Relaxed structures: amorphous Ti71Si21Ge8 oxide

A learned potential made each cell by melting and quenching, and DFT then relaxed it at 0 K.

A cell of the glass, with its volume free (Ge3O68Si7Ti24), relaxed in r2SCAN+rVV10:
102
Lattice="10.754 0 0 0 10.754 0 0 0 10.754" pbc="T T T"
O 0.789 3.061 0.36
Ge 10.276 5.746 0.403
O 9.404 7.238 0.371
Ti 0.436 10.474 0.52
O 3.145 3.923 0.63
O 1.226 5.999 0.692
O 4.802 6.919 0.688
Ti 3.382 10.502 0.808
O 5.103 9.564 0.951
O 8.979 2.17 1.189
O 7.611 8.686 1.318
Ti 4.672 2.82 1.457
O 9.556 4.591 1.466
O 6.446 2.672 1.622
Ti 7.672 3.976 1.641
Si 9.145 8.283 1.603
O 3.815 1.259 1.701
O 6.683 5.482 1.749
O 9.987 9.679 1.683
O 2.039 9.788 1.718
Ti 2.413 5.125 1.783
Ti 10.598 2.717 1.945
Si 6.299 9.277 2.036
O 0.609 1.042 2.067
Ti 5.225 6.419 2.382
O 4.321 4.338 2.644
O 3.139 6.719 2.635
O 6.734 10.694 2.657
O 1.277 4.144 2.787
O 9.542 7.513 2.97
O 5.775 8.055 2.99
Ti 1.043 10.409 3.445
O 7.791 3.88 3.494
O 5.283 2.209 3.799
O 10.211 2.837 3.78
O 1.237 8.487 4.001
Ge 6.315 0.811 4.099
Ge 2.671 7.378 4.233
O 2.351 0.517 4.307
O 10.351 0.12 4.37
Ti 4.605 3.775 4.443
O 4.718 5.837 4.419
Ti 10.518 7.117 4.456
O 10.003 5.271 4.612
Ti 0.757 4.121 4.654
O 2.847 3.567 4.831
O 1.516 6.128 4.8
O 7.709 6.504 4.813
O 7.794 1.275 4.866
O 5.343 10.341 4.882
Ti 8.071 4.687 5.002
Ti 9.559 1.57 5.184
O 3.859 8.162 5.185
Ti 2.523 1.767 5.635
O 0.784 2.587 5.712
O 6.173 4.439 5.694
Si 5.307 5.845 5.934
O 9.783 7.818 5.892
O 8.923 3.4 6.141
O 4.344 1.99 6.241
Ti 5.249 9.099 6.16
Ti 8.036 7.346 6.371
O 5.946 7.173 6.55
O 7.321 9.066 6.571
O 9.78 0.871 6.879
O 4.089 5.367 6.905
O 0.3 4.844 7.048
O 1.983 0.893 7.103
O 8.307 5.72 7.315
O 3.857 9.506 7.307
O 6.07 0.127 7.363
Si 5.161 1.459 7.557
Ti 9.379 4.274 7.683
Ti 0.247 1.188 8.131
O 6.134 2.657 8.071
O 0.869 10.022 8.177
O 0.708 7.407 8.265
Ti 7.456 9.857 8.363
Ti 2.859 10.423 8.398
Si 4.09 5.581 8.521
Ti 1.018 5.654 8.468
O 9.165 8.97 8.538
O 1.334 2.693 8.617
O 4.008 1.091 8.657
O 9.498 2.684 8.653
O 4.074 7.146 8.843
Si 0 8.785 8.802
O 2.663 4.936 8.984
O 5.424 4.944 9.172
O 6.37 8.752 9.252
Si 6.021 3.464 9.47
O 10.279 5.194 9.454
O 7.637 0.559 9.551
O 10.29 0.719 9.94
O 3.397 9.39 9.948
Ti 8.68 1.875 10.113
Ti 2.215 2.673 10.142
Ti 4.837 8.194 10.116
O 7.497 3.558 10.171
O 2.124 0.739 10.406
O 4.923 2.689 10.365
O 0.489 8.925 10.351

A cell of the glass, with its volume free (Ge2O66Si7Ti24), relaxed in r2SCAN+rVV10:
99
Lattice="10.8403 0 0 0 10.8403 0 0 0 10.8403" pbc="T T T"
O 0.119 5.851 0.019
Ti 6.321 6.411 0.161
O 4.554 9.233 0.164
O 5.173 2.664 0.307
O 8.533 6.74 0.307
Ti 6.743 9.514 0.338
Ti 1.485 7.141 0.436
Si 3.67 2.328 0.709
O 7.896 2.463 0.752
O 10.153 0.427 0.85
O 2.105 8.91 1.221
O 2.643 6.199 1.276
O 6.543 7.82 1.451
O 3.603 0.919 1.588
Ti 9.643 6.204 1.567
O 3.141 3.479 1.735
O 5.144 5.772 1.711
Ti 3.646 9.825 1.662
O 0.2 7.554 1.757
O 9.109 4.467 2.005
O 6.835 10.418 1.987
O 1.149 1.79 2.181
Si 8.258 3.113 2.184
Ti 10.494 0.851 2.548
Ti 3.35 5.034 2.654
O 4.741 8.941 2.826
Ti 5.528 7.108 2.876
Ti 1.016 8.881 2.905
O 9.096 1.996 3.113
O 10.473 9.957 3.137
O 6.988 3.083 3.217
O 9.101 6.925 3.22
O 2.419 10.213 3.274
Ti 2.398 1.206 3.376
Ti 6.291 9.974 3.599
O 1.76 5.185 3.67
O 6.821 5.81 3.737
O 4.568 4.215 3.855
O 4.026 6.727 3.949
O 5.035 0.409 4.001
O 6.863 8.186 4.182
Si 7.923 6.924 4.297
O 1.263 7.769 4.284
O 0.831 1.006 4.486
O 7.571 0.054 4.695
Ti 7.752 1.983 4.7
O 3.273 2.076 4.758
Ti 6.032 4.344 4.776
Si 1.305 6.236 4.805
Si 4.654 1.383 5.24
O 5.923 2.402 5.448
O 10.763 3.393 5.402
O 7.986 3.748 5.402
O 9.291 8.821 5.421
O 10.76 6.026 5.653
O 8.35 6.409 5.805
Ti 4.24 6.919 5.826
O 4.455 8.789 5.825
O 9.171 1.41 5.88
Ti 0.228 1.716 6.018
Ti 9.531 4.543 6.04
O 5.477 5.613 6.015
O 2.431 6.236 6.013
Ti 8.727 10.372 6.328
O 4.45 0.534 6.593
Ti 9.615 7.587 6.696
O 10.632 10.631 6.925
Si 4.11 9.855 7.017
O 7.224 0.092 7.245
O 0.613 7.999 7.323
O 1.275 2.054 7.521
O 2.517 9.879 7.463
O 3.806 7.105 7.746
O 9.586 4.201 7.755
O 8.69 8.824 7.77
Ti 1.989 6.82 7.856
Ti 0.833 9.773 8.102
O 4.904 9.403 8.345
O 1.332 5.274 8.462
O 9.52 6.585 8.583
Ge 7.378 0.773 8.832
O 6.951 2.475 8.858
O 9.091 0.618 9.202
Ti 10.554 4.925 9.204
Ti 1.199 2.041 9.317
Ti 4.194 8.119 9.445
Ti 8.728 7.964 9.534
O 0.68 0.261 9.564
O 2.266 7.8 9.565
O 10.504 9.026 9.651
O 6.855 7.996 9.79
O 0.011 3.249 9.9
O 6.399 0.087 10.097
O 4.791 6.557 10.074
O 2.767 2.204 10.215
Si 9.929 10.516 10.266
O 6.929 4.798 10.428
Ge 6.695 3.092 10.471
O 8.566 9.531 10.808

A cell of the glass, with its volume free (Ge3O66Si7Ti23), relaxed in r2SCAN+rVV10:
99
Lattice="10.6816 0 0 0 10.6816 0 0 0 10.6816" pbc="T T T"
O 10.088 4.247 0.121
O 4.072 5.746 0.17
O 1.514 9.712 0.381
O 5.095 8.626 0.52
Ti 6.796 3.298 0.619
O 7.016 5.107 0.711
Ge 2.407 5.882 0.706
Ti 3.652 1.74 0.8
Ti 3.104 9.043 0.835
Si 6.376 9.614 0.824
O 5.198 2.529 1.142
O 9.726 9.974 1.079
O 10.2 2.085 1.205
Ti 0.496 0.37 1.263
O 7.583 8.603 1.294
O 1.699 4.526 1.507
O 2.404 7.355 1.659
Ti 0.024 3.896 1.938
O 6.085 10.646 2.044
O 2.442 1.254 2.072
Si 8.896 9.051 2.129
O 7.536 2.917 2.257
O 9.722 5.28 2.495
O 3.084 9.397 2.624
O 9.702 7.817 2.796
O 4.471 5.653 3.042
O 0.457 0.169 3.073
O 5.75 8.515 3.442
O 0.279 3.071 3.535
O 8.626 9.947 3.484
Si 10.09 6.427 3.572
Ti 2.187 7.933 3.642
Si 6.93 2.833 3.749
Ti 2.511 0.217 3.794
O 0.992 6.589 3.849
O 5.398 3.318 3.864
O 2.773 3.725 3.884
Ti 5.979 10.354 3.919
Si 4.212 4.394 4.039
Ti 5.287 6.984 4.105
O 4.322 0.21 4.287
O 6.861 6.002 4.309
O 6.993 1.34 4.442
Ti 10.156 10.14 4.542
Si 1.486 3.036 4.582
O 1.517 9.412 4.605
O 3.456 7.404 4.735
O 7.935 3.524 4.847
O 1.955 1.522 4.916
O 9.452 5.999 4.989
O 9.623 0.804 5.629
O 4.237 5.003 5.558
Ti 7.829 5.468 5.639
O 6.632 9.703 5.649
O 9.952 8.715 5.714
O 0.957 3.755 5.941
Ti 8.226 1.873 6.014
O 5.411 7.339 6.081
Ti 3.863 6.448 6.585
O 7.913 7.135 6.817
O 6.699 4.533 6.915
Ti 6.536 8.574 6.953
O 8.901 3.101 7.132
O 2.316 7.389 7.156
Ti 9.478 8.106 7.282
Si 1.267 3.261 7.448
O 1.128 1.63 7.512
O 7.188 1.348 7.609
O 2.773 3.842 7.714
O 10.591 6.714 7.924
O 8.089 9.343 7.982
O 4.309 1.422 8.131
O 5.221 9.201 8.149
Ti 7.443 3.623 8.216
O 4.444 6.148 8.259
O 2.344 9.973 8.28
O 0.075 9.133 8.402
Ti 0.746 0.283 8.634
O 0.268 3.79 8.63
Ti 1.574 7.932 8.616
Ti 4.115 3.133 8.741
Ti 4.044 10.436 8.739
Ge 7.873 0.216 8.814
O 8.41 5.092 8.915
O 9.523 0.798 9.036
O 5.835 3.552 9.32
Ti 10.368 5.574 9.391
O 6.615 7.216 9.543
Ti 4.78 7.059 9.808
O 3.163 8.105 9.753
O 1.383 6.281 9.94
O 0.951 1.307 10.13
Ti 10.006 2.521 10.103
O 8.083 2.617 10.085
O 3.131 2.925 10.21
Ge 7.792 6.171 10.249
O 6.836 10.538 10.192
O 9.398 6.817 10.449
O 3.892 0.113 10.589

A cell of the glass, with its volume free (Ge3O68Si7Ti24), relaxed in r2SCAN+rVV10:
102
Lattice="10.6703 0 0 0 10.6703 0 0 0 10.6703" pbc="T T T"
Ti 10.017 8.395 0.007
O 8.224 4.895 0.068
O 8.165 7.854 0.395
O 6.237 6.391 0.46
Ti 4.35 6.947 0.631
Ti 5.379 10.427 0.577
O 7.264 2.864 0.986
Ti 6.4 4.394 1.114
O 9.683 9.857 1.14
Si 2.386 0.101 1.245
O 0.105 7.257 1.211
Ti 8.552 0.529 1.497
O 1.607 1.514 1.505
O 9.696 2.211 1.48
O 2.823 7.263 1.508
O 6.931 10.255 1.541
O 4.454 5.06 1.554
O 3.951 0.127 1.69
Ti 7.152 7.521 1.868
O 5.384 8.052 2.345
O 1.68 9.726 2.273
Si 0.317 1.891 2.383
O 7.319 5.683 2.415
Ti 1.346 6.859 2.44
O 5.824 3.569 2.973
Ti 3.992 4.071 3.04
O 2.132 5.081 3.06
O 10.445 0.595 3.24
O 3.496 2.323 3.196
O 8.506 7.612 3.184
O 7.971 1.281 3.267
O 10.418 5.567 3.294
O 0.605 2.998 3.509
Ge 8.657 5.731 3.601
O 8.468 3.945 3.859
Si 0.855 4.514 3.925
O 1.165 7.84 3.947
Si 4.99 8.417 3.923
Ti 0.85 9.627 3.886
Ti 7.15 2.799 4.083
O 4.383 9.882 4.172
Ti 3.718 0.956 4.4
O 3.929 7.257 4.364
Ti 9.024 0.552 4.67
O 6.343 8.086 4.728
O 9.768 9.426 4.655
O 4.057 4.52 4.885
O 1.91 0.059 5.003
O 5.488 1.542 5.01
Ti 8.126 8.374 5.095
O 7.534 10.208 5.214
O 8.243 6.28 5.255
O 1.003 4.665 5.504
O 8.001 1.906 5.668
O 6.431 3.851 5.676
Ge 4.096 6.127 5.668
O 3.178 2.082 5.807
O 10.329 1.24 5.891
Ti 4.684 3.002 6.235
Ti 6.51 0.584 6.498
Ti 7.488 5.082 6.498
O 9.032 4.098 6.59
Ge 1.188 0.667 6.668
O 5.51 6.165 6.684
O 2.72 6.299 6.69
Si 1.262 5.605 6.822
O 8.552 8.296 6.84
O 0.212 6.825 6.887
O 5.707 9.818 7.077
Ti 9.228 2.413 7.181
O 0.596 9.699 7.273
O 5.414 1.892 7.59
O 8.027 0.691 7.73
O 4.275 4.115 7.677
O 2.541 0.469 7.765
Ti 10.128 8.216 7.784
O 0.452 2.171 7.891
O 1.222 4.671 8.124
O 7.174 5.185 8.308
O 3.559 8.655 8.279
Ti 5.205 5.487 8.588
Ti 5.34 8.84 8.655
Ti 2.095 9.589 8.731
O 8.576 2.951 8.78
O 6.289 7.339 8.788
Si 1.15 3.279 8.958
O 9.403 6.953 9.147
Ti 4.471 2.61 9.196
O 9.202 9.505 9.159
Si 8.061 10.627 9.181
O 2.645 2.827 9.418
O 0.753 8.375 9.387
O 6.576 10.066 9.534
O 3.97 6.278 9.661
Ti 7.814 6.416 9.728
O 5.451 4.03 9.932
O 0.101 3.456 10.179
O 4.966 1.295 10.277
O 8.44 1.025 10.353
O 2.264 10.357 10.378
Ti 8.94 3.144 10.511
O 4.769 8.775 10.593

A cell of the glass, with its volume free (Ge2O66Si7Ti24), relaxed in r2SCAN+rVV10:
99
Lattice="10.6255 0 0 0 10.6255 0 0 0 10.6255" pbc="T T T"
O 3.273 4.177 0.173
O 9.537 5.086 0.265
O 5.6 5.461 0.429
O 5.797 9.318 0.589
Ti 7.501 9.967 0.554
Ti 6.325 2.249 0.68
O 0.024 7.784 0.838
O 3.205 9.111 1.118
O 7.291 3.639 1.343
Ti 1.401 8.97 1.278
O 1.722 2.111 1.427
O 4.669 2.149 1.374
O 1.561 5.707 1.41
Ge 3.2 3.062 1.511
Ti 8.961 4.205 1.731
Si 4.692 9.004 1.721
O 9.738 2.518 1.756
O 0.693 10.587 1.781
O 7.224 0.904 1.888
O 8.195 9.03 1.964
Ti 5.982 6.008 2.064
O 7.803 6.355 2.128
O 5.028 7.534 2.327
Ti 0.205 1.546 2.767
Ti 0.529 6.406 2.771
Si 8.302 7.722 2.925
O 4.738 10.132 2.923
O 3.094 3.852 3.046
O 1.673 8.093 3.034
O 9.958 4.842 3.186
O 5.673 4.754 3.326
O 9.811 7.496 3.409
Ti 7.389 1.216 3.689
O 7.769 2.935 3.893
O 9.23 0.654 3.982
O 5.625 1.841 4.216
O 0.644 2.431 4.229
O 1.35 5.729 4.224
O 7.347 7.896 4.211
Ti 4.736 0.252 4.538
O 0.874 10.394 4.496
Ti 2.954 4.763 4.56
O 3.761 6.43 4.639
Ti 6.252 3.77 4.71
Ti 1.918 8.907 4.653
O 3.167 1.202 4.845
Ti 0.067 4.297 4.984
O 6.63 10.394 5.038
Si 10.049 10.621 5.236
O 3.707 9.198 5.256
O 4.405 4.029 5.551
O 7.114 4.938 5.724
O 9.291 9.252 5.701
O 1.774 3.831 5.775
Ti 7.33 8.828 5.806
O 9.341 3.645 5.88
Ti 4.228 7.515 5.947
O 1.101 8.05 5.922
Ti 1.964 1.728 6.061
O 10.216 5.895 6.167
O 5.923 7.674 6.428
O 10.433 0.923 6.51
Ti 8.588 5.108 6.856
O 8.341 7.219 6.909
Ti 10.16 7.684 6.9
O 5.916 2.779 7.002
O 2.183 0.187 7.134
Si 4.426 3.46 7.079
O 3.202 2.436 7.307
O 3.283 7.07 7.407
O 7.243 9.32 7.686
O 5.057 0.443 7.876
O 8.168 1.296 7.882
O 10.169 9.203 8.107
O 4.413 4.664 8.155
Ti 9.695 0.475 8.327
Ge 3.416 0.117 8.376
Ti 6.446 1.55 8.362
O 9.412 4.35 8.353
O 7.219 5.639 8.416
Ti 7.038 7.687 8.415
O 10.225 6.847 8.837
Si 3.74 7.542 8.898
O 3.52 9.112 8.978
O 5.323 7.173 9.093
O 0.187 1.539 9.278
Ti 5.797 4.997 9.303
Si 10.195 5.259 9.4
O 1.126 4.853 9.533
O 6.14 3.116 9.573
O 2.916 1.017 9.821
Ti 9.889 8.518 9.911
O 2.908 6.744 10.032
O 8.015 8.091 9.96
O 6.727 0.84 10.117
O 9.088 10.3 10.117
O 1.038 9.667 10.152
Ti 1.285 0.868 10.542
Si 2.217 5.393 10.592

A cell of the glass, with its volume free (Ge3O66Si7Ti23), relaxed in r2SCAN+rVV10:
99
Lattice="10.6324 0 0 0 10.6324 0 0 0 10.6324" pbc="T T T"
Ti 10.597 7.712 0.048
Ti 8.335 5.3 0.324
O 6.779 7.992 0.584
O 1.293 8.64 0.728
O 7.395 0.376 0.916
Ti 3.285 5.715 1.068
O 9.734 6.396 1.129
Ti 3.133 8.683 1.058
O 4.418 4.178 1.156
O 1.753 4.649 1.197
O 2.82 10.62 1.177
O 6.444 2.932 1.356
Ge 1.598 1.191 1.541
O 5.2 6.32 1.937
O 10.626 0.72 2.007
Si 5.922 7.796 1.95
O 9.492 8.644 2.005
O 4.692 8.819 2.085
Ti 6.04 4.604 2.167
O 7.745 5.493 2.166
O 2.649 7.013 2.239
Ti 7.075 1.48 2.317
O 2.307 2.385 2.598
Si 1.644 3.878 2.638
Ti 9.036 6.954 2.84
O 5.571 0.913 3.076
O 0.105 3.634 3.092
Ti 10.052 9.958 3.1
O 8.216 2.558 3.24
O 7.013 7.92 3.204
O 8.089 10.547 3.42
O 0.205 6.822 3.509
O 2.502 4.837 3.642
O 1.085 9.487 3.673
O 5.475 4.158 3.792
Ge 1.983 6.529 3.926
Ge 9.71 2.641 4.098
O 3.447 10.472 4.105
Si 4.829 0.557 4.454
O 9.245 8.546 4.532
Ti 7.476 9.306 4.464
O 8.728 6.041 4.636
O 2.895 7.872 4.657
Si 2.381 9.411 4.654
O 10.074 0.997 4.762
O 4.559 1.991 5.179
Si 5.165 3.505 5.235
O 5.816 10.069 5.213
Ti 10.185 7.003 5.429
O 9.478 3.507 5.568
O 1.175 6.087 5.553
O 6.672 3.337 5.893
O 4.219 4.462 6.14
O 2.021 9.925 6.127
Ti 8.403 4.851 6.19
O 8.015 9.911 6.301
Ti 9.353 0.541 6.476
O 6.888 5.877 6.63
O 9.769 5.881 6.944
O 0.333 8.051 6.924
O 5.841 0.989 7.437
O 8.462 1.761 7.406
Si 1.12 9.412 7.36
Ti 6.274 9.825 7.359
O 4.644 9.074 7.511
Ti 6.688 2.564 7.606
O 2.768 6.785 7.643
O 10.612 10.558 7.561
O 1.938 4.488 7.724
Ti 1.002 6.113 7.66
Ti 3.805 5.041 7.831
O 8.087 4.145 8.026
O 6.942 8.033 8.07
O 2.834 1.501 8.306
O 5.536 3.93 8.321
O 0.225 2.881 8.409
Ti 6.732 5.836 8.388
O 4.948 6.424 8.554
O 2.081 9.198 8.634
Ti 3.709 8.068 8.696
Ti 1.976 2.907 8.948
Ti 9.238 2.846 9.061
O 7.161 10.205 9.123
O 0.601 6.565 9.358
O 3.488 4.062 9.519
O 8.235 6.473 9.476
O 7.008 2.236 9.553
Ti 7.722 8.37 9.676
O 9.462 8.83 9.83
Ti 3.309 0.532 9.884
O 9.252 1.182 9.861
Si 7.696 0.812 10.044
O 4.059 9.404 10.099
O 4.617 1.606 10.307
Ti 5.289 3.385 10.265
O 6.549 4.89 10.434
O 1.777 1.814 10.516
O 3.371 7.083 10.487
O 9.291 3.873 10.59
